Relaxed structures from a DFT study of interstitial H near the interface of SiO2 on the polar faces of 4H-SiC

They can include metastable forms and reference structures, such as a clean host or a free molecule. Learned potentials proposed many of the starting structures, and made any amorphous part.

A periodic cell (C91H9O63Si120, charge +2, net moment 1 μB), relaxed in r2SCAN:
283
Lattice="11.0972 0 0 -0.4268 11.089 0 -0.8096 0.6209 25.9901" pbc="T T T"
C 4.055 4.632 0.503
C 4.925 1.631 0.644
C 3.165 7.621 0.625
C 7.953 1.037 0.734
C 0.965 5.298 0.724
C 6.153 6.859 0.699
C 8.27 9.023 0.7
C 10.843 0.109 0.759
C 1.879 2.379 0.756
C 10.006 3.047 0.782
C 7.026 3.886 0.777
C 9.177 6.062 0.813
C 0.176 8.285 0.801
C 5.298 9.812 0.781
C 2.311 10.556 0.753
Si 3.619 2.896 1.223
Si 2.748 5.85 1.161
Si 6.588 2.171 1.34
Si 5.732 5.127 1.286
Si 7.847 7.317 1.344
Si 4.872 8.08 1.324
Si 1.89 8.814 1.332
Si 7.027 10.317 1.262
Si 1.452 0.658 1.368
Si 0.597 3.575 1.374
Si 8.731 4.313 1.384
Si -0.232 6.581 1.428
Si 9.976 9.496 1.368
Si 4.027 11.039 1.351
Si 9.627 1.361 1.487
C 2.743 5.839 3.128
C 6.588 2.148 3.236
C 3.612 2.896 3.162
C 5.722 5.107 3.196
C 7.869 7.314 3.236
C 4.872 8.067 3.217
C 1.897 8.8 3.229
C 7.027 10.307 3.194
C 4.028 11.032 3.238
C 1.46 0.666 3.256
C 9.594 1.386 3.33
C 0.61 3.606 3.262
C 8.728 4.353 3.266
C -0.23 6.567 3.29
C 9.992 9.518 3.259
Si 3.177 1.175 3.842
Si 5.302 3.383 3.832
Si 2.33 4.122 3.812
Si 7.431 5.59 3.848
Si 4.442 6.335 3.815
Si 1.488 7.068 3.843
Si 6.586 8.566 3.828
Si 6.164 0.427 3.851
Si 0.202 1.893 3.911
Si 8.291 2.63 3.884
Si 10.437 4.84 3.886
Si 9.575 7.8 3.88
Si 3.599 9.302 3.851
Si 0.612 10.023 3.866
Si 8.72 10.75 3.89
C 5.304 3.377 5.747
C 2.328 4.12 5.74
C 4.448 6.335 5.734
C 6.587 8.559 5.742
C 6.163 0.418 5.758
C 3.176 1.169 5.754
C 0.192 1.895 5.798
C 8.289 2.631 5.78
C 10.432 4.846 5.78
C 7.436 5.591 5.756
C 1.48 7.069 5.753
C 9.577 7.804 5.775
C 3.6 9.299 5.755
C 0.614 10.027 5.771
C 8.718 10.758 5.785
Si 1.474 0.665 6.387
Si 9.574 1.401 6.386
Si 6.578 2.141 6.373
Si 3.601 2.888 6.369
Si 0.625 3.623 6.383
Si 8.72 4.359 6.373
Si 5.724 5.103 6.358
Si 2.752 5.84 6.369
Si -0.23 6.574 6.373
Si 7.863 7.32 6.362
Si 4.876 8.063 6.355
Si 1.899 8.795 6.374
Si 10.005 9.531 6.383
Si 7.008 10.275 6.38
Si 4.028 11.022 6.371
C 1.472 0.668 8.289
C 9.572 1.405 8.286
C 6.576 2.137 8.283
C 3.6 2.882 8.279
C 0.622 3.624 8.288
C 8.723 4.357 8.274
C 5.726 5.102 8.268
C 2.748 5.84 8.278
C -0.232 6.576 8.273
C 7.863 7.322 8.264
C 4.876 8.063 8.26
C 1.898 8.795 8.275
C 10.005 9.537 8.28
C 7.006 10.277 8.283
C 4.025 11.018 8.28
Si 7.865 0.911 8.897
Si 4.866 1.648 8.914
Si 1.9 2.396 8.914
Si 10.013 3.127 8.889
Si 7.008 3.864 8.865
Si 4.017 4.603 8.894
Si 1.046 5.346 8.909
Si 9.15 6.089 8.863
Si 6.15 6.836 8.87
Si 3.178 7.565 8.901
Si 0.191 8.302 8.89
Si 8.292 9.049 8.882
Si 5.298 9.783 8.904
Si 2.323 10.519 8.901
Si -0.666 11.265 8.89
C 7.869 0.914 10.82
C 1.901 2.403 10.828
C 10.017 3.123 10.821
C 7.01 3.858 10.774
C 4.012 4.601 10.812
C 1.046 5.342 10.825
C 9.145 6.087 10.771
C 6.149 6.838 10.777
C 3.181 7.569 10.818
C 0.185 8.297 10.786
C 8.292 9.057 10.79
C 5.298 9.785 10.819
C 2.317 10.521 10.798
C -0.665 11.268 10.796
C 4.858 1.643 10.855
Si 8.726 4.359 11.32
Si 5.721 5.103 11.329
Si 7.861 7.332 11.338
Si 1.474 0.672 11.407
Si 9.588 1.393 11.405
Si 6.572 2.135 11.393
Si 2.752 5.852 11.449
Si -0.241 6.573 11.402
Si 1.888 8.801 11.415
Si 10.014 9.537 11.391
Si 7.002 10.273 11.43
Si 3.591 2.894 11.492
Si 0.629 3.623 11.47
Si 4.879 8.069 11.454
Si 4.005 10.988 11.47
C 5.733 5.096 13.225
C 1.472 0.675 13.265
C 8.715 4.351 13.318
C -0.266 6.554 13.283
C 7.874 7.327 13.266
C 1.87 8.804 13.293
C 10.012 9.544 13.264
C 7.005 10.28 13.324
C 9.599 1.396 13.429
C 6.569 2.128 13.352
C 0.614 3.615 13.394
C 2.769 5.865 13.36
C 4.898 8.066 13.402
C 3.999 10.97 13.397
C 3.603 2.913 13.466
Si 7.427 5.61 13.534
Si 8.28 2.611 13.652
Si 4.5 6.332 13.931
Si 1.427 7.094 13.908
Si 9.608 7.814 13.852
Si 0.615 10.045 13.897
Si 8.72 10.723 13.937
Si 6.128 0.38 13.971
Si 3.158 1.139 13.974
Si 0.254 1.876 14.005
Si 5.344 3.413 13.964
Si 2.288 4.188 14.049
Si 10.437 4.858 13.998
Si 6.615 8.56 13.977
Si 3.533 9.22 14.045
H 1.248 7.143 15.355
O 4.819 6.163 15.535
O 9.498 7.925 15.473
O 0.658 10.212 15.538
O 6.051 0.449 15.575
O 2.952 1.021 15.599
O 5.634 3.674 15.563
O 6.971 8.562 15.593
O 8.726 10.504 15.564
O 0.429 1.655 15.655
O 2.056 4.455 15.655
O 3.316 8.936 15.653
C 10.194 4.81 15.812
Si 1.531 0.535 16.247
Si 8.467 9 16.154
H 9.52 5.49 16.324
H -0.39 4.116 16.466
Si 5.225 4.93 16.529
H 10.394 1.727 17.115
Si 2.434 5.118 17.106
O 2.475 6.733 17.075
Si 3.084 8.242 17.13
Si 6.238 0.745 17.152
O 7.479 1.774 17.275
O 3.918 4.54 17.38
O 6.306 5.311 17.649
O 4.906 1.46 17.738
O 8.76 8.948 17.706
O 4.556 8.182 17.773
O 6.102 10.392 17.839
O 1.227 11.495 17.837
O 10.018 1.516 17.977
O 2.085 9.096 18.066
O 1.529 4.563 18.317
Si 8.604 2.153 18.39
O 8.719 3.776 18.489
Si 5.59 9.065 18.638
O 8.962 6.475 18.676
Si 8.399 7.975 18.954
O 6.786 8.056 19.036
Si 1.479 10.314 18.961
Si 4.579 2.216 19.148
O 3.02 2.609 19.273
Si 5.91 5.044 19.257
O 5.527 3.483 19.378
Si 8.723 5.07 19.474
Si 1.901 3.697 19.665
H 4.843 5.928 19.712
O 0.062 10.008 19.651
O 8.131 1.458 19.77
O 4.861 9.562 19.968
O 7.253 5.238 20.133
O 0.546 2.984 20.188
O 2.515 10.667 20.169
O 4.987 1.16 20.286
O 9.055 8.574 20.28
O 9.831 4.858 20.616
Si 4.068 10.766 20.678
Si 10.089 9.691 20.827
O 2.441 4.663 20.872
Si 8.656 1.168 21.274
Si -0.5 3.591 21.288
O 9.237 10.984 21.289
O 9.524 2.473 21.706
O 1.047 6.704 21.749
O -0.232 9.033 22.084
O 7.346 0.936 22.211
Si 1.653 5.257 22.174
O 4.526 10.663 22.224
O 0.42 4.213 22.487
Si 0.191 7.638 22.761
Si 5.622 11.523 23.075
O 9.961 6.794 23.2
O 2.532 5.52 23.505
O 5.214 1.569 23.831
O 8.826 4.46 24.098
O 1.137 7.913 24.052
O 4.101 3.7 24.222
O 9.755 2.03 24.31
O 5.082 5.985 24.314
O 3.934 8.178 24.268
O 6.676 8.243 24.278
O 2.385 10.114 24.332
O 8.706 10.37 24.33
O 6.158 10.653 24.312
O -0.007 11.236 24.329
O 2.613 1.583 24.365
Si 9.584 5.877 24.469
Si 3.677 5.177 24.602
Si 4.067 2.204 24.746
Si 5.319 7.51 24.816
Si 2.439 8.558 24.761
Si 7.314 9.666 24.833
Si 1.494 11.317 24.896
Si 9.626 11.624 24.879
Si 8.79 3.12 25.04
O 7.438 2.138 25.328
O -0.099 5.66 25.286
O 8.546 6.764 25.356
H 0.988 3.013 25.65
H 6.249 4.496 25.672
H -0.655 8.858 25.696
H 4.457 10.442 25.678

A periodic cell (C91H9O63Si120, net moment 1 μB), relaxed in r2SCAN:
283
Lattice="11.0972 0 0 -0.4268 11.089 0 -0.8096 0.6209 25.9901" pbc="T T T"
C 4.052 4.626 0.507
C 4.922 1.625 0.647
C 3.161 7.615 0.627
C 7.951 1.031 0.736
C 0.963 5.292 0.728
C 6.149 6.853 0.7
C 8.266 9.017 0.701
C 10.841 0.101 0.763
C 1.876 2.373 0.758
C 10.004 3.042 0.785
C 7.024 3.88 0.778
C 9.174 6.057 0.814
C 0.173 8.278 0.802
C 5.294 9.806 0.782
C 2.308 10.55 0.757
Si 3.616 2.889 1.235
Si 2.745 5.843 1.172
Si 6.586 2.166 1.347
Si 5.729 5.12 1.296
Si 4.868 8.075 1.333
Si 1.886 8.807 1.342
Si 7.024 10.311 1.27
Si 1.45 0.652 1.377
Si 0.596 3.569 1.383
Si 8.728 4.308 1.391
Si -0.234 6.575 1.435
Si 7.844 7.311 1.351
Si 9.973 9.489 1.376
Si 4.024 11.033 1.36
Si 9.624 1.355 1.494
C 2.741 5.833 3.129
C 6.585 2.142 3.236
C 3.61 2.89 3.164
C 5.72 5.102 3.197
C 7.867 7.308 3.235
C 4.87 8.061 3.217
C 1.896 8.794 3.231
C 7.025 10.302 3.192
C 4.026 11.026 3.24
C 1.459 0.66 3.258
C 9.592 1.379 3.329
C 0.609 3.6 3.263
C 8.726 4.347 3.264
C -0.231 6.561 3.29
C 9.99 9.511 3.259
Si 5.3 3.378 3.844
Si 2.33 4.116 3.824
Si 4.44 6.33 3.827
Si 6.584 8.559 3.838
Si 6.162 0.421 3.861
Si 3.176 1.17 3.855
Si 0.201 1.887 3.92
Si 8.289 2.623 3.892
Si 10.435 4.834 3.895
Si 7.429 5.584 3.858
Si 1.487 7.061 3.854
Si 9.573 7.793 3.889
Si 3.598 9.296 3.863
Si 0.611 10.017 3.877
Si 8.717 10.743 3.898
C 5.303 3.372 5.747
C 2.33 4.116 5.738
C 4.446 6.331 5.734
C 6.584 8.553 5.74
C 6.162 0.411 5.755
C 3.177 1.165 5.757
C 0.192 1.889 5.795
C 8.287 2.624 5.774
C 10.432 4.839 5.776
C 7.434 5.585 5.752
C 1.482 7.062 5.753
C 9.576 7.796 5.772
C 3.6 9.293 5.757
C 0.615 10.021 5.771
C 8.716 10.749 5.779
Si 1.475 0.662 6.401
Si 9.571 1.391 6.393
Si 6.576 2.133 6.386
Si 3.602 2.886 6.389
Si 0.627 3.619 6.391
Si 8.718 4.351 6.384
Si 5.723 5.099 6.372
Si 2.754 5.834 6.388
Si -0.23 6.566 6.383
Si 7.86 7.314 6.374
Si 4.877 8.056 6.372
Si 1.9 8.789 6.387
Si 10.003 9.523 6.393
Si 7.006 10.269 6.393
Si 4.028 11.017 6.387
C 1.475 0.667 8.288
C 9.57 1.393 8.268
C 6.571 2.127 8.273
C 3.601 2.882 8.29
C 0.627 3.62 8.274
C 8.72 4.348 8.263
C 5.724 5.1 8.261
C 2.753 5.833 8.287
C -0.229 6.569 8.265
C 7.86 7.317 8.255
C 4.878 8.055 8.267
C 1.9 8.79 8.276
C 10.005 9.529 8.271
C 7.005 10.271 8.28
C 4.026 11.013 8.282
Si 7.864 0.908 8.912
Si 4.867 1.644 8.936
Si 1.898 2.399 8.934
Si 10.019 3.112 8.885
Si 6.997 3.856 8.874
Si 4.03 4.602 8.931
Si 1.047 5.337 8.921
Si 9.149 6.085 8.869
Si 6.155 6.824 8.898
Si 3.18 7.559 8.92
Si 0.19 8.296 8.895
Si 8.291 9.041 8.896
Si 5.299 9.776 8.919
Si 2.323 10.516 8.913
Si -0.667 11.258 8.896
C 6.991 3.844 10.742
C 9.145 6.077 10.739
C 7.866 0.91 10.812
C 1.893 2.413 10.846
C 10.027 3.1 10.764
C 4.04 4.606 10.844
C 1.048 5.337 10.828
C 6.157 6.828 10.793
C 3.184 7.562 10.827
C 0.187 8.294 10.777
C 8.293 9.046 10.782
C 5.297 9.777 10.825
C 2.316 10.518 10.801
C -0.664 11.263 10.775
C 4.855 1.639 10.855
Si 8.715 4.324 11.281
Si 1.464 0.672 11.41
Si 9.589 1.392 11.428
Si 6.575 2.138 11.434
Si 5.773 5.097 11.425
Si -0.254 6.566 11.392
Si 7.873 7.311 11.384
Si 1.887 8.795 11.419
Si 10.012 9.54 11.382
Si 7.01 10.271 11.432
Si 3.593 2.898 11.511
Si 0.589 3.627 11.489
Si 2.759 5.839 11.468
Si 4.891 8.055 11.471
Si 4.007 10.989 11.479
C 8.706 4.269 13.07
C 10.02 9.555 13.247
C 1.468 0.683 13.267
C 6.565 2.124 13.332
C 5.827 5.101 13.314
C -0.271 6.567 13.262
C 7.896 7.318 13.251
C 1.871 8.799 13.295
C 7.006 10.276 13.321
C 9.598 1.381 13.35
C 2.775 5.858 13.375
C 4.908 8.053 13.417
C 3.995 10.967 13.406
C 3.586 2.923 13.476
C 0.547 3.645 13.46
Si 9.6 7.831 13.834
Si 8.3 2.636 13.867
Si 10.221 4.901 13.935
Si 7.647 5.553 13.883
Si 4.541 6.301 13.946
Si 1.417 7.081 13.897
Si 0.611 10.048 13.886
Si 8.728 10.749 13.903
Si 6.137 0.405 13.958
Si 3.151 1.148 13.97
Si 0.203 1.87 13.99
Si 5.361 3.41 13.969
Si 6.653 8.537 13.958
Si 3.542 9.211 14.04
Si 2.246 4.192 14.065
H 8.361 2.771 15.338
C 8.934 5.334 15.306
H 1.238 7.139 15.344
O 9.563 8.007 15.464
O 0.66 10.207 15.534
O 8.72 10.542 15.546
O 6.05 0.449 15.577
O 2.93 1.035 15.601
O 5.547 3.622 15.603
O 4.771 6.158 15.578
O 6.993 8.564 15.591
O 0.388 1.641 15.652
O 1.993 4.47 15.682
O 3.313 8.933 15.66
Si 8.485 9.032 16.125
Si 1.505 0.543 16.226
H 8.951 5.485 16.378
Si 5.187 4.905 16.533
Si 6.181 0.741 17.149
H 10.332 1.719 17.067
Si 2.399 5.121 17.117
O 2.429 6.737 17.108
Si 3.062 8.235 17.12
O 7.381 1.787 17.376
O 3.88 4.547 17.417
O 4.83 1.432 17.741
O 6.27 5.284 17.665
O 8.747 8.963 17.695
O 4.522 8.161 17.797
O 1.202 11.502 17.827
O 9.967 1.509 17.939
O 6.044 10.391 17.853
O 2.073 9.101 18.068
O 1.5 4.573 18.346
Si 8.575 2.156 18.395
O 8.718 3.779 18.507
Si 5.56 9.055 18.637
O 8.941 6.484 18.703
Si 8.382 7.994 18.934
Si 1.467 10.326 18.941
O 6.77 8.062 19.038
Si 4.542 2.202 19.145
O 2.982 2.59 19.305
Si 5.875 5.026 19.258
O 5.484 3.467 19.4
Si 8.693 5.073 19.484
Si 1.873 3.695 19.672
H 4.821 5.914 19.737
O 0.055 10.022 19.656
O 8.153 1.468 19.799
O 4.845 9.54 19.988
O 7.22 5.221 20.14
O 0.515 2.992 20.21
O 2.501 10.668 20.164
O 4.975 1.151 20.287
O 9.033 8.6 20.269
O 9.792 4.866 20.645
Si 4.053 10.757 20.672
Si 10.08 9.698 20.82
O 2.426 4.647 20.893
Si 8.661 1.172 21.296
Si -0.528 3.604 21.305
O 9.246 10.991 21.322
O 9.513 2.48 21.751
O 1.044 6.701 21.756
O -0.245 9.024 22.076
O 7.342 0.931 22.226
Si 1.642 5.251 22.185
O 4.51 10.665 22.225
O 0.397 4.226 22.506
Si 0.183 7.638 22.76
Si 5.612 11.518 23.074
O 9.956 6.792 23.205
O 2.521 5.516 23.518
O 5.208 1.563 23.839
O 8.825 4.454 24.101
O 1.13 7.917 24.05
O 4.091 3.693 24.224
O 9.761 2.026 24.323
O 5.073 5.98 24.315
O 3.927 8.171 24.27
O 6.669 8.237 24.28
O 2.383 10.109 24.336
O 8.697 10.37 24.334
O 6.147 10.642 24.31
O -0.01 11.225 24.334
O 2.608 1.576 24.369
Si 9.583 5.871 24.473
Si 3.669 5.171 24.612
Si 4.061 2.198 24.754
Si 5.313 7.504 24.822
Si 2.433 8.553 24.768
Si 7.306 9.662 24.838
Si 1.49 11.31 24.905
Si 9.624 11.617 24.889
Si 8.79 3.115 25.047
O 7.437 2.133 25.326
O -0.1 5.659 25.287
O 8.541 6.757 25.356
H 0.985 3.006 25.653
H 6.246 4.49 25.673
H -0.656 8.852 25.697
H 4.453 10.437 25.68

A periodic cell (C91H9O63Si120, charge -1), relaxed in r2SCAN:
283
Lattice="11.0972 0 0 -0.4268 11.089 0 -0.8096 0.6209 25.9901" pbc="T T T"
C 4.059 4.626 0.503
C 4.931 1.625 0.642
C 3.168 7.615 0.623
C 7.96 1.032 0.731
C 0.971 5.292 0.724
C 6.156 6.852 0.696
C 8.273 9.018 0.695
C 10.849 0.101 0.759
C 1.884 2.373 0.754
C 10.012 3.042 0.781
C 7.032 3.88 0.773
C 9.182 6.057 0.809
C 0.181 8.278 0.797
C 5.302 9.805 0.777
C 2.316 10.55 0.753
Si 3.624 2.888 1.233
Si 2.752 5.843 1.172
Si 6.595 2.166 1.346
Si 5.737 5.12 1.294
Si 7.852 7.311 1.349
Si 4.876 8.075 1.331
Si 1.893 8.807 1.34
Si 7.031 10.311 1.269
Si 1.458 0.651 1.376
Si 0.604 3.569 1.382
Si 8.736 4.308 1.389
Si -0.227 6.575 1.433
Si 9.981 9.489 1.374
Si 4.033 11.032 1.358
Si 9.631 1.355 1.491
C 2.75 5.833 3.124
C 6.593 2.142 3.23
C 3.619 2.889 3.158
C 5.728 5.101 3.192
C 7.875 7.307 3.229
C 4.878 8.06 3.213
C 1.904 8.793 3.226
C 7.033 10.301 3.187
C 4.035 11.025 3.234
C 1.467 0.659 3.253
C 9.601 1.379 3.324
C 0.617 3.599 3.258
C 8.734 4.346 3.259
C -0.223 6.56 3.285
C 9.998 9.51 3.253
Si 5.309 3.377 3.845
Si 2.338 4.115 3.824
Si 4.448 6.329 3.827
Si 6.592 8.559 3.838
Si 6.17 0.42 3.861
Si 3.185 1.169 3.854
Si 0.209 1.886 3.92
Si 8.297 2.623 3.892
Si 10.443 4.833 3.895
Si 7.437 5.583 3.858
Si 1.494 7.06 3.854
Si 9.58 7.792 3.889
Si 3.607 9.295 3.863
Si 0.619 10.016 3.877
Si 8.726 10.742 3.897
C 6.17 0.41 5.75
C 5.311 3.372 5.742
C 2.338 4.115 5.733
C 7.441 5.584 5.747
C 4.455 6.33 5.73
C 1.49 7.061 5.748
C 6.593 8.552 5.735
C 3.186 1.165 5.75
C 0.2 1.888 5.79
C 8.295 2.623 5.769
C 10.439 4.838 5.771
C 9.584 7.794 5.767
C 3.609 9.292 5.752
C 0.623 10.02 5.765
C 8.725 10.748 5.774
Si 1.485 0.661 6.399
Si 9.579 1.391 6.395
Si 6.585 2.132 6.389
Si 3.61 2.885 6.391
Si 0.634 3.618 6.393
Si 8.725 4.35 6.388
Si 5.732 5.098 6.375
Si 2.762 5.832 6.39
Si -0.222 6.565 6.385
Si 7.868 7.312 6.376
Si 4.886 8.055 6.375
Si 1.908 8.788 6.388
Si 10.011 9.521 6.393
Si 7.015 10.268 6.394
Si 4.037 11.016 6.388
C 1.486 0.667 8.277
C 9.578 1.392 8.262
C 6.58 2.126 8.268
C 3.609 2.882 8.283
C 0.635 3.619 8.27
C 8.728 4.347 8.259
C 5.734 5.099 8.258
C 2.761 5.831 8.284
C -0.22 6.567 8.26
C 7.868 7.315 8.251
C 4.888 8.053 8.264
C 1.909 8.787 8.271
C 10.013 9.526 8.263
C 7.013 10.27 8.275
C 4.035 11.01 8.275
Si 7.872 0.908 8.917
Si 4.875 1.643 8.94
Si 1.906 2.398 8.935
Si 10.026 3.111 8.891
Si 7.007 3.852 8.883
Si 4.04 4.601 8.934
Si 1.053 5.335 8.926
Si 9.157 6.083 8.875
Si 6.165 6.821 8.904
Si 3.189 7.557 8.921
Si 0.197 8.293 8.897
Si 8.299 9.039 8.898
Si 5.309 9.775 8.921
Si 2.332 10.516 8.913
Si -0.656 11.257 8.892
C 6.999 3.841 10.742
C 9.153 6.076 10.734
C 7.873 0.907 10.806
C 4.864 1.638 10.843
C 1.9 2.413 10.839
C 10.033 3.099 10.759
C 4.05 4.605 10.841
C 1.055 5.335 10.827
C 6.168 6.825 10.795
C 3.193 7.56 10.823
C 0.196 8.289 10.774
C 8.301 9.044 10.778
C 5.306 9.775 10.82
C 2.325 10.516 10.795
C -0.651 11.262 10.754
Si 8.721 4.315 11.308
Si 1.468 0.671 11.405
Si 9.591 1.394 11.441
Si 5.787 5.09 11.435
Si -0.253 6.561 11.402
Si 7.887 7.306 11.393
Si 1.895 8.793 11.417
Si 10.022 9.547 11.373
Si 7.02 10.275 11.433
Si 6.595 2.138 11.464
Si 3.603 2.892 11.507
Si 0.59 3.623 11.495
Si 2.767 5.835 11.468
Si 4.902 8.054 11.473
Si 4.016 10.992 11.476
C 8.711 4.267 13.075
C 10.032 9.562 13.231
C 1.478 0.683 13.259
C 9.617 1.369 13.311
C 6.567 2.118 13.328
C 5.837 5.097 13.321
C -0.27 6.562 13.272
C 7.912 7.316 13.26
C 1.879 8.795 13.29
C 7.015 10.277 13.317
C 2.782 5.855 13.371
C 4.919 8.051 13.416
C 4.002 10.962 13.399
C 3.591 2.921 13.465
C 0.55 3.643 13.458
Si 9.615 7.848 13.823
Si 6.146 0.42 13.948
Si 7.677 5.538 13.903
Si 4.552 6.294 13.941
Si 1.419 7.075 13.891
Si 0.619 10.051 13.874
Si 8.743 10.772 13.884
Si 3.159 1.148 13.957
Si 0.188 1.866 13.978
Si 5.378 3.394 13.963
Si 10.198 4.886 13.958
Si 6.67 8.54 13.955
Si 3.551 9.211 14.03
Si 8.337 2.626 14.086
Si 2.249 4.184 14.054
H 1.255 7.139 15.34
C 8.929 5.32 15.413
O 9.601 8.074 15.448
O 0.675 10.205 15.525
O 8.725 10.574 15.534
O 6.031 0.428 15.574
O 2.942 1.036 15.591
O 0.398 1.637 15.642
O 5.502 3.61 15.606
O 4.762 6.161 15.579
O 7.012 8.577 15.591
O 2.015 4.466 15.678
O 3.32 8.932 15.655
H 8.688 4.395 15.928
H 9.121 6.096 16.139
Si 8.501 9.069 16.109
Si 1.513 0.547 16.208
Si 5.181 4.901 16.523
H 10.267 1.684 16.983
Si 6.167 0.745 17.134
Si 2.403 5.123 17.11
O 2.424 6.74 17.114
Si 3.065 8.235 17.109
O 7.341 1.806 17.394
O 3.884 4.565 17.439
O 4.808 1.422 17.739
O 6.273 5.278 17.654
O 8.756 8.982 17.684
O 4.523 8.161 17.797
O 1.212 11.505 17.815
O 9.953 1.508 17.885
O 6.04 10.401 17.855
O 2.08 9.101 18.066
O 1.499 4.574 18.341
Si 8.573 2.161 18.361
O 8.73 3.781 18.498
Si 5.563 9.059 18.626
O 8.952 6.501 18.701
Si 8.388 8.01 18.917
Si 1.476 10.333 18.925
O 6.777 8.071 19.029
Si 4.542 2.202 19.136
Si 5.878 5.024 19.241
O 2.982 2.588 19.312
O 5.483 3.467 19.401
Si 8.699 5.081 19.46
Si 1.874 3.697 19.662
H 4.832 5.916 19.733
O 0.067 10.031 19.653
O 8.182 1.475 19.784
O 4.852 9.537 19.987
O 7.226 5.222 20.122
O 0.516 2.995 20.207
O 2.509 10.672 20.155
O 4.983 1.155 20.284
O 9.035 8.618 20.258
O 9.793 4.876 20.632
Si 4.061 10.76 20.66
Si 10.087 9.708 20.809
O 2.425 4.649 20.888
Si 8.672 1.182 21.28
Si -0.531 3.614 21.293
O 9.26 11.002 21.324
O 9.515 2.491 21.752
O 1.052 6.708 21.753
O -0.243 9.028 22.069
O 7.35 0.935 22.211
Si 1.643 5.254 22.177
O 4.515 10.669 22.218
O 0.394 4.236 22.498
Si 0.188 7.644 22.752
Si 5.621 11.521 23.059
O 9.963 6.796 23.201
O 2.524 5.514 23.513
O 5.219 1.566 23.832
O 1.134 7.922 24.045
O 8.834 4.455 24.098
O 4.097 3.694 24.219
O 9.771 2.027 24.321
O 5.077 5.981 24.309
O 3.932 8.171 24.266
O 6.673 8.239 24.276
O 2.39 10.11 24.333
O 8.706 10.37 24.33
O 6.158 10.645 24.297
O -0.001 11.226 24.331
O 2.619 1.575 24.364
Si 9.592 5.873 24.469
Si 3.673 5.171 24.608
Si 4.072 2.198 24.749
Si 5.318 7.504 24.819
Si 2.438 8.554 24.765
Si 7.312 9.665 24.833
Si 1.498 11.31 24.903
Si 9.632 11.618 24.886
Si 8.8 3.116 25.044
O 7.446 2.134 25.321
O -0.092 5.661 25.282
O 8.548 6.758 25.35
H 0.993 3.006 25.649
H 6.254 4.49 25.669
H -0.648 8.851 25.692
H 4.462 10.437 25.675
